Relaxed crystal structures

NdCoO3 (R-3c), no spin, relaxed in r2SCAN+U:
{"group": "R-3c", "cell": {"a": 5.395, "c": 12.748}, "sites": [["Nd", "6a", 0, 0, 0.25], ["Co", "6b", 0, 0, 0], ["O", "18e", 0.4361, 0, 0.25]]}

Nd2CoMnO6 (C2/m), relaxed in r2SCAN+U:
{"group": "C2/m", "cell": {"a": 9.451, "b": 5.385, "c": 5.524, "beta": 125.13}, "sites": [["Nd", "4i", 0.2498, 0, 0.7398], ["Co", "2a", 0, 0, 0], ["Mn", "2d", 0, 0.5, 0.5], ["O", "4i", 0.2611, 0, 0.1759], ["O", "8j", 0.0482, 0.2558, 0.3084]]}

Nd2NiMnO6 (C2/m), relaxed in r2SCAN+U:
{"group": "C2/m", "cell": {"a": 9.406, "b": 5.374, "c": 5.496, "beta": 125.24}, "sites": [["Nd", "4i", 0.2497, 0, 0.7401], ["Ni", "2a", 0, 0, 0], ["Mn", "2d", 0, 0.5, 0.5], ["O", "4i", 0.2592, 0, 0.1769], ["O", "8j", 0.0465, 0.2553, 0.306]]}

Nd2CoMnO6 (P21/c), relaxed in HSE06:
{"group": "P2_1/c", "cell": {"a": 5.395, "b": 5.563, "c": 9.373, "beta": 125.06}, "sites": [["Nd", "4e", 0.2625, 0.0545, 0.7498], ["Co", "2a", 0, 0, 0], ["Mn", "2d", 0.5, 0, 0.5], ["O", "4e", 0.1778, 0.0211, 0.2606], ["O", "4e", 0.2612, 0.6972, 0.0423], ["O", "4e", 0.3511, 0.2202, 0.0457]]}
